Relaxed point defects in CuAsS (Pnma)

Each is one defect in a periodic cell, named by the atoms that it adds and removes. Nearby atoms may have rearranged, and its site needn't be the most stable one. Unless it was free, the lattice is the bulk crystal's, which may come from another functional.

One interstitial S atom (As24Cu24S25, charge -2), loosely relaxed in r2SCAN+rVV10:
73
Lattice="0 0 -10.7709 0 -11.25 0 -11.2975 0 0" pbc="T T T"
Cu -8.76 -10.307 -10.746
Cu -9.286 -6.605 -10.4
Cu -9.288 -2.797 -10.373
Cu -2.831 -8.663 -10.339
As -5.417 -6.695 -10.076
As -5.435 -2.679 -9.963
S -1.86 -6.648 -9.856
S -1.86 -2.846 -9.849
S -1.813 -10.504 -9.668
S -5.186 -9.468 -9.33
S -7.478 -6.614 -9.051
As -10.703 -10.325 -8.974
S -7.497 -2.754 -8.993
As -11.104 -6.624 -8.905
As -11.111 -2.805 -8.897
S -8.341 -10.339 -8.499
Cu -3.617 -6.579 -8.455
Cu -3.63 -2.768 -8.456
Cu -3.439 -10.272 -8.167
Cu -7.55 -4.702 -7.819
Cu -7.661 -8.38 -7.641
Cu -7.668 -0.996 -7.561
As -0.057 -8.506 -7.28
As -0.136 -4.714 -7.334
As -0.06 -0.884 -7.31
S -3.707 -4.673 -7.222
S -3.697 -0.957 -7.092
S -3.65 -8.317 -6.971
S -9.371 -4.698 -6.43
As -5.754 -4.68 -6.257
As -5.784 -8.41 -6.179
S -9.419 -8.335 -6.154
As -5.769 -0.93 -6.193
S -9.455 -1.055 -6.134
Cu -1.932 -4.702 -5.806
Cu -1.872 -0.965 -5.771
Cu -1.818 -8.398 -5.683
Cu -9.319 -10.313 -5.037
Cu -9.412 -6.426 -4.982
Cu -9.372 -2.971 -4.994
As -5.426 -10.3 -4.573
As -5.472 -6.517 -4.584
As -5.454 -2.84 -4.602
S -1.789 -10.326 -4.504
S -1.844 -2.837 -4.495
S -1.873 -6.508 -4.437
S -7.512 -10.364 -3.666
S -7.573 -6.366 -3.718
S -7.539 -2.932 -3.72
As -11.09 -10.285 -3.459
As -11.126 -2.86 -3.465
As -11.155 -6.547 -3.428
Cu -3.566 -10.3 -3.098
Cu -3.627 -2.852 -3.103
Cu -3.659 -6.531 -3.005
Cu -7.884 -8.345 -2.783
Cu -7.609 -1.072 -2.503
Cu -7.563 -4.639 -2.219
S -3.595 -0.951 -1.851
As -0.111 -0.943 -1.853
As -0.179 -8.443 -1.79
As -0.15 -4.694 -1.799
S -3.446 -8.466 -1.735
S -3.727 -4.655 -1.713
As -5.643 -8.033 -1.524
S -9.332 -8.394 -1.054
As -5.714 -1.031 -1.08
S -9.3 -1.009 -1.013
S -9.374 -4.696 -0.876
As -5.78 -4.617 -0.709
Cu -1.961 -4.746 -0.307
Cu -1.917 -0.949 -0.344
As -6.397 -10.072 -0.237

Cu in place of one As atom (As23Cu25S24, charge -2), relaxed in r2SCAN+rVV10:
72
Lattice="0 0 -10.7709 0 -11.25 0 -11.2975 0 0" pbc="T T T"
Cu -9.148 -10.32 -10.654
Cu -9.362 -6.521 -10.362
Cu -9.357 -2.861 -10.366
S -2.002 -10.313 -10.055
As -5.533 -10.305 -9.875
As -5.484 -6.569 -9.935
As -5.478 -2.796 -9.931
S -1.872 -6.563 -9.825
S -1.865 -2.794 -9.823
S -7.654 -10.346 -9.011
S -7.559 -6.605 -9.007
S -7.556 -2.834 -9.005
Cu -0.248 -10.291 -8.764
As -11.124 -6.577 -8.814
As -11.115 -2.792 -8.819
Cu -3.61 -10.282 -8.476
Cu -3.662 -6.576 -8.434
Cu -3.647 -2.772 -8.43
Cu -7.614 -8.478 -7.691
Cu -7.637 -4.718 -7.726
Cu -7.607 -0.957 -7.692
As -0.057 -0.843 -7.371
As -0.072 -8.506 -7.349
As -0.168 -4.683 -7.282
S -3.745 -4.669 -7.159
S -3.667 -8.429 -7.121
S -3.664 -0.898 -7.135
S -9.349 -8.409 -6.256
S -9.403 -4.701 -6.313
S -9.345 -0.984 -6.26
As -5.762 -8.468 -6.234
As -5.818 -4.71 -6.225
As -5.753 -0.948 -6.238
Cu -1.833 -8.388 -5.79
Cu -1.96 -4.667 -5.774
Cu -1.826 -0.973 -5.808
Cu -9.319 -10.32 -5.036
Cu -9.313 -6.547 -4.981
Cu -9.322 -2.847 -4.988
As -5.481 -10.339 -4.577
As -5.487 -6.586 -4.593
As -5.495 -2.841 -4.597
S -1.888 -10.3 -4.492
S -1.891 -6.528 -4.452
S -1.902 -2.808 -4.448
S -7.543 -10.326 -3.607
S -7.525 -6.575 -3.592
S -7.534 -2.822 -3.597
As -11.149 -10.312 -3.524
As -11.137 -6.544 -3.507
As -11.143 -2.826 -3.514
Cu -3.661 -10.318 -3.065
Cu -3.684 -6.528 -3.075
Cu -3.695 -2.858 -3.075
Cu -7.655 -8.461 -2.296
Cu -7.575 -4.694 -2.314
Cu -7.656 -0.941 -2.293
As -0.213 -8.428 -1.899
As -0.146 -4.689 -1.861
As -0.211 -0.959 -1.905
S -3.807 -8.412 -1.82
S -3.813 -0.972 -1.816
S -3.714 -4.689 -1.734
S -9.465 -8.392 -0.909
S -9.376 -4.695 -0.941
S -9.468 -1.001 -0.911
As -5.825 -8.438 -0.789
As -5.779 -4.676 -0.784
As -5.828 -0.92 -0.785
Cu -2.02 -8.386 -0.407
Cu -2.019 -0.985 -0.418
Cu -1.93 -4.674 -0.322

Cu in place of one As atom (As23Cu25S24, charge -4), loosely relaxed in r2SCAN+rVV10:
72
Lattice="0 0 -10.7709 0 -11.25 0 -11.2975 0 0" pbc="T T T"
Cu -9.365 -6.578 -10.359
Cu -9.367 -2.829 -10.362
S -1.458 -10.308 -9.908
As -5.472 -6.608 -9.922
As -5.484 -2.74 -9.927
As -5.432 -10.292 -9.839
S -1.851 -6.566 -9.813
S -1.867 -2.78 -9.802
S -7.553 -6.622 -8.99
S -7.561 -2.783 -8.988
S -8.547 -10.318 -8.783
As -11.114 -6.639 -8.777
As -11.114 -2.741 -8.785
Cu -10.83 -10.321 -8.727
Cu -3.36 -10.29 -8.693
Cu -3.645 -6.596 -8.423
Cu -3.665 -2.736 -8.417
Cu -7.592 -4.7 -7.76
Cu -7.764 -8.498 -7.675
Cu -7.769 -0.888 -7.679
As -0.072 -8.552 -7.254
As -0.134 -4.687 -7.291
S -3.655 -8.486 -7.172
S -3.731 -4.664 -7.184
S -3.666 -0.839 -7.164
As -0.064 -0.83 -7.249
As -5.809 -8.511 -6.313
S -9.359 -4.696 -6.33
As -5.811 -0.893 -6.313
As -5.792 -4.708 -6.221
S -9.411 -8.332 -6.088
S -9.405 -1.054 -6.085
Cu -1.883 -8.389 -5.779
Cu -1.937 -4.669 -5.801
Cu -1.879 -0.979 -5.784
Cu -9.316 -10.315 -4.992
Cu -9.306 -6.451 -4.883
Cu -9.305 -2.94 -4.886
As -5.461 -10.335 -4.612
As -5.459 -6.62 -4.642
As -5.462 -2.797 -4.632
S -1.898 -10.302 -4.475
S -1.903 -6.509 -4.461
S -1.925 -2.834 -4.449
S -7.509 -10.309 -3.623
S -7.469 -6.56 -3.578
S -7.474 -2.815 -3.573
As -11.159 -10.311 -3.506
As -11.16 -6.498 -3.487
As -11.17 -2.862 -3.498
Cu -3.687 -6.56 -3.065
Cu -3.669 -10.318 -3.022
Cu -3.694 -2.833 -3.039
Cu -7.524 -8.454 -2.297
Cu -7.58 -4.688 -2.29
Cu -7.545 -0.905 -2.299
As -0.189 -8.399 -1.908
As -0.206 -0.981 -1.911
S -3.687 -8.409 -1.772
As -0.177 -4.69 -1.824
S -3.713 -0.97 -1.763
S -3.743 -4.698 -1.733
S -9.402 -8.369 -1.02
S -9.423 -1.039 -1.018
S -9.39 -4.708 -0.91
As -5.748 -8.555 -0.72
As -5.796 -4.679 -0.743
As -5.771 -0.786 -0.717
Cu -1.947 -8.478 -0.313
Cu -1.959 -4.666 -0.302
Cu -1.964 -0.882 -0.317
Cu -9.321 -10.326 -0.036

Cu in place of one As atom (As23Cu25S24, charge -1, atomic moments summing to 0.8 μB), relaxed in r2SCAN+rVV10:
72
Lattice="0 0 -10.7709 0 -11.25 0 -11.2975 0 0" pbc="T T T"
Cu -9.126 -10.321 -10.651
Cu -9.357 -6.526 -10.363
Cu -9.346 -2.861 -10.377
S -1.996 -10.288 -10.045
As -5.538 -10.311 -9.881
As -5.482 -6.569 -9.937
As -5.469 -2.809 -9.941
S -1.886 -6.557 -9.823
S -1.866 -2.786 -9.82
S -7.646 -10.346 -8.996
S -7.553 -6.596 -9.004
S -7.543 -2.834 -9.016
Cu -0.254 -10.318 -8.764
As -11.134 -6.586 -8.832
As -11.112 -2.793 -8.838
Cu -3.61 -10.273 -8.474
Cu -3.666 -6.565 -8.421
Cu -3.648 -2.776 -8.423
Cu -7.621 -8.47 -7.696
Cu -7.632 -4.709 -7.728
Cu -7.606 -0.972 -7.697
As -0.093 -8.508 -7.337
As -0.163 -4.682 -7.276
As -0.048 -0.854 -7.343
S -3.749 -4.668 -7.15
S -3.69 -8.43 -7.124
S -3.669 -0.895 -7.143
S -9.371 -8.426 -6.277
S -9.401 -4.711 -6.314
S -9.336 -0.991 -6.26
As -5.774 -8.463 -6.225
As -5.818 -4.695 -6.216
As -5.753 -0.944 -6.233
Cu -1.86 -8.393 -5.785
Cu -1.96 -4.655 -5.764
Cu -1.836 -0.962 -5.8
Cu -9.31 -10.321 -5.043
Cu -9.318 -6.563 -4.996
Cu -9.313 -2.857 -4.99
As -5.484 -10.33 -4.573
As -5.491 -6.572 -4.592
As -5.488 -2.825 -4.585
S -1.898 -10.301 -4.486
S -1.893 -6.528 -4.467
S -1.9 -2.8 -4.447
S -7.544 -10.34 -3.609
S -7.535 -6.6 -3.607
S -7.532 -2.842 -3.598
As -11.149 -10.311 -3.531
As -11.143 -6.554 -3.513
As -11.139 -2.829 -3.514
Cu -3.668 -10.304 -3.058
Cu -3.681 -6.514 -3.079
Cu -3.682 -2.833 -3.061
Cu -7.66 -8.475 -2.3
Cu -7.584 -4.723 -2.323
Cu -7.643 -0.958 -2.302
As -0.208 -8.427 -1.899
As -0.146 -4.687 -1.861
As -0.196 -0.949 -1.901
S -3.812 -8.397 -1.819
S -3.796 -0.948 -1.801
S -3.711 -4.677 -1.736
S -9.462 -8.395 -0.905
S -9.377 -4.702 -0.94
S -9.449 -1 -0.914
As -5.831 -8.444 -0.79
As -5.78 -4.69 -0.797
As -5.822 -0.932 -0.788
Cu -2.028 -8.371 -0.414
Cu -2.011 -0.974 -0.402
Cu -1.934 -4.668 -0.317

Cu in place of one As atom (As23Cu25S24, charge -3, atomic moments summing to 0.8 μB), loosely relaxed in r2SCAN+rVV10:
72
Lattice="0 0 -10.7709 0 -11.25 0 -11.2975 0 0" pbc="T T T"
Cu -9.347 -6.561 -10.355
Cu -9.359 -2.849 -10.364
S -1.537 -10.309 -9.859
As -5.466 -6.603 -9.928
As -5.486 -2.757 -9.934
As -5.527 -10.299 -9.84
S -1.85 -6.567 -9.817
S -1.865 -2.791 -9.807
S -7.54 -6.615 -8.989
S -7.556 -2.782 -8.988
Cu -10.862 -10.31 -8.763
As -11.111 -6.609 -8.795
As -11.115 -2.787 -8.803
S -8.586 -10.313 -8.74
Cu -3.46 -10.286 -8.678
Cu -3.641 -6.594 -8.426
Cu -3.662 -2.759 -8.429
Cu -7.595 -4.697 -7.756
Cu -7.743 -8.492 -7.677
Cu -7.748 -0.889 -7.68
As -0.052 -8.513 -7.276
As -0.128 -4.696 -7.272
As -0.053 -0.87 -7.293
S -3.659 -8.476 -7.164
S -3.728 -4.674 -7.18
S -3.676 -0.864 -7.172
As -5.788 -8.496 -6.305
S -9.355 -4.695 -6.319
As -5.795 -0.892 -6.301
As -5.789 -4.692 -6.221
S -9.404 -8.329 -6.1
S -9.405 -1.057 -6.106
Cu -1.87 -8.396 -5.784
Cu -1.939 -4.675 -5.792
Cu -1.874 -0.962 -5.801
Cu -9.315 -10.318 -5.009
Cu -9.308 -6.453 -4.883
Cu -9.307 -2.933 -4.885
As -5.462 -10.324 -4.597
As -5.464 -6.604 -4.629
As -5.468 -2.783 -4.619
S -1.888 -10.302 -4.478
S -1.898 -6.522 -4.464
S -1.918 -2.824 -4.464
S -7.513 -10.315 -3.625
S -7.472 -6.564 -3.579
S -7.481 -2.821 -3.568
As -11.147 -10.306 -3.508
As -11.159 -6.5 -3.484
As -11.169 -2.854 -3.496
Cu -3.68 -6.568 -3.061
Cu -3.659 -10.314 -3.023
Cu -3.679 -2.81 -3.043
Cu -7.526 -8.457 -2.3
Cu -7.575 -4.696 -2.286
Cu -7.559 -0.911 -2.296
As -0.177 -8.401 -1.895
As -0.204 -0.968 -1.903
S -3.689 -8.416 -1.756
As -0.177 -4.684 -1.819
S -3.734 -4.689 -1.748
S -3.712 -0.953 -1.744
S -9.391 -8.361 -1.004
S -9.426 -1.048 -1.001
S -9.388 -4.71 -0.92
As -5.783 -4.685 -0.755
As -5.749 -8.537 -0.733
As -5.774 -0.816 -0.731
Cu -1.944 -8.482 -0.305
Cu -1.964 -4.674 -0.307
Cu -1.96 -0.887 -0.302
Cu -9.239 -10.329 -0.041

Cu in place of one S atom (As24Cu25S23, charge +1), relaxed in r2SCAN+rVV10:
72
Lattice="0 0 -10.7709 0 -11.25 0 -11.2975 0 0" pbc="T T T"
Cu -9.507 -10.314 -10.549
Cu -9.361 -2.848 -10.461
Cu -9.352 -6.537 -10.443
As -5.482 -6.565 -9.967
As -5.472 -2.811 -9.985
S -1.844 -10.305 -9.868
S -1.892 -6.544 -9.853
S -1.895 -2.809 -9.86
As -5.655 -10.313 -9.839
S -7.564 -2.849 -9.088
S -7.567 -6.545 -9.047
As -11.137 -6.548 -8.907
As -11.139 -2.824 -8.913
As -11.1 -10.31 -8.842
Cu -7.731 -10.342 -8.824
Cu -3.664 -10.293 -8.525
Cu -3.675 -6.55 -8.452
Cu -3.675 -2.804 -8.456
Cu -7.608 -4.675 -7.721
Cu -7.608 -8.198 -7.588
Cu -7.607 -1.263 -7.572
As -0.148 -8.415 -7.253
As -0.151 -4.686 -7.257
As -0.149 -0.959 -7.26
S -3.688 -8.435 -7.179
S -3.727 -4.671 -7.159
S -3.705 -0.911 -7.183
S -9.38 -8.474 -6.312
S -9.382 -4.695 -6.317
S -9.382 -0.909 -6.313
As -5.737 -8.471 -6.227
As -5.78 -4.689 -6.208
As -5.736 -0.937 -6.202
Cu -1.957 -8.428 -5.728
Cu -1.965 -4.673 -5.745
Cu -1.964 -0.925 -5.746
Cu -9.344 -10.308 -4.98
Cu -9.316 -6.574 -5.031
Cu -9.31 -2.805 -5.036
As -5.472 -10.321 -4.572
As -5.475 -6.574 -4.597
As -5.462 -2.815 -4.568
S -1.905 -2.791 -4.451
S -1.915 -10.301 -4.446
S -1.899 -6.549 -4.45
S -7.535 -10.325 -3.639
S -7.525 -6.588 -3.646
S -7.528 -2.814 -3.644
As -11.16 -10.318 -3.499
As -11.134 -6.576 -3.522
As -11.136 -2.812 -3.528
Cu -3.682 -10.312 -3.017
Cu -3.686 -6.6 -3.05
Cu -3.662 -2.803 -3.018
Cu -7.593 -8.45 -2.355
Cu -7.589 -4.704 -2.385
Cu -7.591 -0.953 -2.359
As -0.161 -8.439 -1.877
As -0.146 -4.694 -1.907
As -0.158 -0.951 -1.882
S -3.74 -4.703 -1.786
S -3.768 -8.447 -1.723
S -3.772 -0.927 -1.732
S -9.381 -4.696 -0.99
S -9.375 -0.96 -0.951
S -9.373 -8.418 -0.95
As -5.832 -8.479 -0.765
As -5.794 -4.695 -0.836
As -5.831 -0.903 -0.772
Cu -1.972 -8.43 -0.359
Cu -1.956 -4.682 -0.389
Cu -1.972 -0.925 -0.371

Cu in place of one S atom (As24Cu25S23, charge -1), loosely relaxed in r2SCAN+rVV10:
72
Lattice="0 0 -10.7709 0 -11.25 0 -11.2975 0 0" pbc="T T T"
Cu -9.338 -6.535 -10.395
Cu -9.355 -2.856 -10.399
As -5.483 -6.589 -9.96
As -5.486 -2.776 -9.968
S -1.883 -2.791 -9.854
As -5.854 -10.302 -9.804
S -1.924 -10.311 -9.777
S -1.875 -6.575 -9.846
Cu -8.051 -10.305 -8.979
S -7.562 -6.577 -9.008
S -7.569 -2.789 -9.026
As -11.128 -6.584 -8.885
As -11.137 -2.805 -8.885
As -10.449 -10.319 -8.788
Cu -3.814 -10.289 -8.622
Cu -3.665 -6.592 -8.456
Cu -3.666 -2.768 -8.462
Cu -7.603 -4.671 -7.73
Cu -7.643 -8.289 -7.58
Cu -7.656 -1.088 -7.578
As -0.027 -8.535 -7.307
As -0.131 -4.695 -7.264
As -0.032 -0.851 -7.309
S -3.7 -8.472 -7.189
S -3.709 -4.676 -7.209
S -3.71 -0.872 -7.2
S -9.368 -4.694 -6.314
As -5.743 -8.472 -6.239
S -9.372 -8.369 -6.153
As -5.76 -4.69 -6.242
S -9.384 -1.031 -6.153
As -5.745 -0.923 -6.227
Cu -1.914 -8.473 -5.805
Cu -1.956 -4.678 -5.779
Cu -1.923 -0.896 -5.81
Cu -9.33 -10.321 -4.995
Cu -9.322 -6.485 -4.931
Cu -9.323 -2.904 -4.917
As -5.447 -10.32 -4.574
As -5.444 -6.567 -4.618
As -5.445 -2.826 -4.608
S -1.89 -6.571 -4.505
S -1.899 -2.782 -4.501
S -1.904 -10.305 -4.446
S -7.512 -10.326 -3.634
S -7.479 -6.552 -3.632
S -7.486 -2.866 -3.619
As -11.159 -10.316 -3.486
As -11.16 -6.555 -3.494
As -11.168 -2.834 -3.493
Cu -3.663 -6.577 -3.061
Cu -3.674 -10.306 -2.997
Cu -3.659 -2.814 -3.048
Cu -7.572 -8.427 -2.386
Cu -7.573 -0.974 -2.394
Cu -7.588 -4.716 -2.312
As -0.216 -8.433 -1.867
As -0.184 -4.7 -1.865
As -0.222 -0.957 -1.865
S -3.73 -4.693 -1.757
S -3.777 -8.425 -1.736
S -3.776 -0.947 -1.747
S -9.379 -8.335 -1.03
S -9.4 -4.698 -0.958
S -9.385 -1.061 -1.04
As -5.853 -8.487 -0.765
As -5.795 -4.689 -0.792
As -5.848 -0.883 -0.775
Cu -2.024 -8.518 -0.307
Cu -1.961 -4.688 -0.328
Cu -2.03 -0.852 -0.313
Cu -9.64 -10.323 -0.167

Cu in place of one S atom (As24Cu25S23, charge -3), loosely relaxed in r2SCAN+rVV10:
72
Lattice="0 0 -10.7709 0 -11.25 0 -11.2975 0 0" pbc="T T T"
Cu -9.291 -6.607 -10.411
Cu -9.322 -2.871 -10.404
As -5.447 -6.668 -10.038
As -5.522 -2.783 -10.005
S -1.863 -6.549 -9.855
S -1.896 -2.753 -9.864
S -2.189 -10.261 -9.804
As -6.21 -10.583 -9.157
Cu -8.452 -10.292 -8.992
S -7.503 -6.613 -9.027
S -7.556 -2.925 -9.003
As -10.775 -10.304 -8.876
As -11.105 -6.581 -8.908
As -11.128 -2.78 -8.92
Cu -3.933 -10.358 -8.471
Cu -3.675 -6.58 -8.482
Cu -3.705 -2.778 -8.485
Cu -7.488 -0.968 -7.788
Cu -7.576 -8.397 -7.669
Cu -7.581 -4.765 -7.693
As -0.077 -8.488 -7.316
As -0.116 -4.669 -7.292
As -0.021 -0.878 -7.305
S -3.715 -8.451 -7.177
S -3.705 -4.676 -7.212
S -3.701 -0.96 -7.104
S -9.348 -8.427 -6.257
S -9.366 -4.701 -6.305
S -9.28 -1.015 -6.298
As -5.743 -8.484 -6.217
As -5.747 -4.701 -6.221
As -5.764 -1.003 -6.171
Cu -1.918 -8.435 -5.802
Cu -1.931 -4.6 -5.8
Cu -1.865 -0.921 -5.791
Cu -9.286 -10.358 -5.019
Cu -9.293 -6.554 -4.994
Cu -9.29 -2.849 -4.962
As -5.421 -10.341 -4.574
As -5.436 -6.576 -4.623
S -1.829 -6.507 -4.565
As -5.403 -2.882 -4.552
S -1.878 -10.294 -4.477
S -1.883 -2.764 -4.438
S -7.477 -6.567 -3.656
S -7.479 -10.296 -3.636
S -7.467 -2.844 -3.591
As -11.132 -10.296 -3.497
As -11.119 -6.543 -3.52
As -11.125 -2.77 -3.478
Cu -3.605 -6.444 -3.17
Cu -3.626 -10.271 -2.997
Cu -3.643 -2.761 -2.968
Cu -7.525 -0.933 -2.354
Cu -7.392 -8.391 -2.281
Cu -7.571 -4.73 -2.317
As -0.16 -8.437 -1.86
S -3.663 -8.289 -1.902
As -0.145 -4.674 -1.905
S -3.715 -4.663 -1.752
As -0.22 -0.863 -1.812
S -3.886 -0.879 -1.714
S -9.29 -8.389 -1.065
S -9.38 -4.738 -0.952
S -9.346 -1.079 -1.033
As -5.786 -4.716 -0.794
As -5.641 -8.628 -0.741
As -5.953 -0.733 -0.568
Cu -2.02 -8.479 -0.365
Cu -1.927 -4.659 -0.352
Cu -2.119 -0.812 -0.333
Cu -9.887 -10.337 -0.229

Cu in place of one S atom (As24Cu25S23, charge -2, atomic moments summing to 0.6 μB), loosely relaxed in r2SCAN+rVV10:
72
Lattice="0 0 -10.7709 0 -11.25 0 -11.2975 0 0" pbc="T T T"
Cu -9.32 -6.581 -10.397
Cu -9.31 -2.859 -10.39
As -5.47 -6.637 -10
As -5.494 -2.794 -9.983
S -1.869 -6.562 -9.853
S -1.877 -2.765 -9.86
S -2.129 -10.291 -9.806
As -6.121 -10.484 -9.379
Cu -8.371 -10.267 -9.014
S -7.534 -6.604 -9.013
S -7.541 -2.859 -8.993
As -10.725 -10.301 -8.86
As -11.121 -6.576 -8.892
As -11.119 -2.789 -8.905
Cu -3.914 -10.346 -8.508
Cu -3.669 -6.593 -8.471
Cu -3.668 -2.777 -8.469
Cu -7.485 -0.909 -7.778
Cu -7.584 -4.732 -7.702
Cu -7.59 -8.387 -7.648
As -0.069 -8.493 -7.305
As -0.123 -4.674 -7.277
As -0.012 -0.871 -7.303
S -3.711 -8.464 -7.175
S -3.701 -4.683 -7.208
S -3.681 -0.935 -7.129
S -9.365 -4.694 -6.311
S -9.279 -1.005 -6.291
As -5.742 -8.473 -6.218
S -9.356 -8.421 -6.231
As -5.745 -4.687 -6.222
As -5.735 -0.953 -6.196
Cu -1.918 -8.447 -5.799
Cu -1.939 -4.64 -5.785
Cu -1.863 -0.918 -5.792
Cu -9.3 -10.355 -5.013
Cu -9.293 -6.536 -4.992
Cu -9.286 -2.845 -4.973
As -5.429 -10.322 -4.565
As -5.433 -6.568 -4.615
As -5.415 -2.84 -4.574
S -1.886 -10.299 -4.466
S -1.853 -6.537 -4.522
S -1.886 -2.775 -4.458
S -7.493 -10.298 -3.627
S -7.475 -6.568 -3.648
S -7.472 -2.852 -3.608
As -11.139 -10.311 -3.499
As -11.12 -6.555 -3.515
As -11.129 -2.798 -3.503
Cu -3.626 -6.503 -3.1
Cu -3.636 -10.275 -2.997
Cu -3.639 -2.78 -2.994
Cu -7.544 -0.951 -2.375
Cu -7.475 -8.403 -2.307
Cu -7.58 -4.727 -2.329
As -0.192 -8.443 -1.868
As -0.147 -4.683 -1.89
S -3.733 -8.351 -1.811
As -0.22 -0.918 -1.849
S -3.715 -4.671 -1.746
S -3.851 -0.899 -1.733
S -9.339 -8.369 -1.04
S -9.366 -1.075 -1.041
S -9.376 -4.719 -0.946
As -5.79 -4.71 -0.802
As -5.763 -8.591 -0.704
As -5.911 -0.825 -0.656
Cu -2.029 -8.495 -0.341
Cu -1.929 -4.67 -0.338
Cu -2.085 -0.84 -0.344
Cu -9.824 -10.342 -0.213

As in place of one Cu atom (As25Cu23S24, charge -2), loosely relaxed in r2SCAN+rVV10:
72
Lattice="0 0 -10.7709 0 -11.25 0 -11.2975 0 0" pbc="T T T"
Cu -9.356 -6.477 -10.204
Cu -9.37 -3.05 -10.221
As -5.523 -6.565 -9.964
As -5.52 -2.798 -9.954
As -5.476 -10.302 -9.904
S -1.811 -10.301 -9.82
S -1.903 -6.555 -9.839
S -1.905 -2.815 -9.831
As -10.974 -10.317 -8.979
S -7.483 -10.288 -8.921
S -7.539 -6.563 -8.921
S -7.558 -2.81 -8.946
As -11.19 -6.584 -8.802
As -11.185 -2.829 -8.809
Cu -3.706 -6.569 -8.482
Cu -3.702 -2.773 -8.465
Cu -3.61 -10.283 -8.412
Cu -7.631 -4.676 -7.675
Cu -7.63 -0.904 -7.679
Cu -7.621 -8.448 -7.635
As -0.204 -8.482 -7.224
S -3.719 -8.397 -7.153
S -3.785 -4.675 -7.225
As -0.198 -4.706 -7.207
S -3.724 -0.925 -7.156
As -0.183 -0.899 -7.248
S -9.437 -8.428 -6.269
S -9.422 -4.69 -6.296
S -9.425 -0.962 -6.287
As -5.763 -8.426 -6.185
As -5.806 -4.664 -6.191
As -5.778 -0.908 -6.198
Cu -2.048 -4.716 -5.796
Cu -1.988 -8.485 -5.671
Cu -1.981 -0.853 -5.669
Cu -9.281 -10.323 -5.054
Cu -9.375 -6.549 -4.987
Cu -9.381 -2.832 -4.98
As -5.362 -10.295 -4.58
As -5.475 -6.526 -4.567
As -5.501 -2.796 -4.563
S -1.987 -6.537 -4.464
S -2.036 -2.844 -4.531
S -1.757 -10.291 -4.375
S -7.443 -10.262 -3.724
S -7.542 -6.512 -3.667
As -11.285 -2.86 -3.582
S -7.562 -2.751 -3.632
As -11.228 -6.571 -3.538
As -10.582 -10.385 -3.019
Cu -3.555 -10.293 -3.04
Cu -3.712 -6.537 -3
Cu -3.719 -2.775 -3.02
Cu -7.576 -8.391 -2.396
Cu -7.634 -4.644 -2.359
Cu -7.653 -0.798 -2.301
As -0.172 -8.398 -1.908
As -0.174 -4.724 -1.896
As -0.279 -1.075 -1.938
S -3.757 -8.419 -1.731
S -3.759 -4.65 -1.722
S -3.777 -0.902 -1.729
S -9.537 -1.67 -1.201
S -9.401 -8.027 -1.054
S -9.406 -4.788 -0.939
As -9.25 -10.484 -0.798
As -5.836 -8.443 -0.805
As -5.841 -4.667 -0.811
As -5.855 -0.905 -0.783
Cu -1.95 -8.44 -0.357
Cu -1.956 -4.683 -0.358
Cu -2.004 -0.923 -0.321

As in place of one Cu atom (As25Cu23S24, charge -1, atomic moments summing to 0.6 μB), loosely relaxed in r2SCAN+rVV10:
72
Lattice="0 0 -10.7709 0 -11.25 0 -11.2975 0 0" pbc="T T T"
Cu -9.347 -6.444 -10.216
Cu -9.364 -3.045 -10.215
As -5.511 -6.561 -9.959
As -5.524 -2.806 -9.951
As -5.467 -10.3 -9.904
S -1.829 -10.308 -9.849
S -1.903 -6.55 -9.827
S -1.914 -2.827 -9.823
As -11.042 -10.319 -8.924
S -7.48 -10.295 -8.944
S -7.533 -6.559 -8.93
S -7.556 -2.809 -8.94
As -11.181 -6.571 -8.814
As -11.19 -2.833 -8.813
Cu -3.699 -6.58 -8.463
Cu -3.709 -2.775 -8.456
Cu -3.606 -10.293 -8.419
Cu -7.601 -8.45 -7.661
Cu -7.646 -4.679 -7.674
Cu -7.629 -0.9 -7.68
As -0.177 -8.49 -7.227
S -3.801 -4.678 -7.218
As -0.202 -4.702 -7.201
S -3.725 -0.924 -7.15
As -0.184 -0.899 -7.233
S -3.717 -8.417 -7.148
S -9.411 -8.436 -6.279
S -9.427 -4.687 -6.286
S -9.423 -0.953 -6.283
As -5.765 -8.429 -6.182
As -5.818 -4.67 -6.188
As -5.781 -0.905 -6.195
Cu -2.058 -4.715 -5.796
Cu -1.97 -8.504 -5.674
Cu -1.984 -0.848 -5.66
Cu -9.295 -10.318 -5.039
Cu -9.357 -6.557 -4.995
Cu -9.377 -2.821 -4.982
As -5.368 -10.299 -4.572
As -5.465 -6.533 -4.57
As -5.498 -2.791 -4.562
S -1.979 -6.55 -4.483
S -2.032 -2.842 -4.534
S -1.749 -10.296 -4.356
S -7.456 -10.271 -3.71
S -7.534 -6.518 -3.665
As -11.218 -6.557 -3.56
As -11.285 -2.871 -3.591
S -7.562 -2.762 -3.633
As -10.629 -10.367 -3.013
Cu -3.561 -10.292 -3.039
Cu -3.697 -6.54 -3.003
Cu -3.716 -2.777 -3.022
Cu -7.578 -8.394 -2.388
Cu -7.631 -4.65 -2.363
Cu -7.666 -0.827 -2.313
As -0.287 -1.103 -1.952
As -0.182 -8.35 -1.917
As -0.182 -4.725 -1.896
S -3.75 -8.42 -1.732
S -3.757 -4.652 -1.728
S -3.789 -0.905 -1.733
S -9.524 -1.625 -1.173
S -9.403 -8.011 -1.058
S -9.412 -4.762 -0.948
As -9.214 -10.459 -0.842
As -5.821 -8.439 -0.803
As -5.837 -4.674 -0.815
As -5.845 -0.911 -0.771
Cu -1.961 -4.689 -0.357
Cu -1.951 -8.423 -0.348
Cu -2.013 -0.953 -0.323
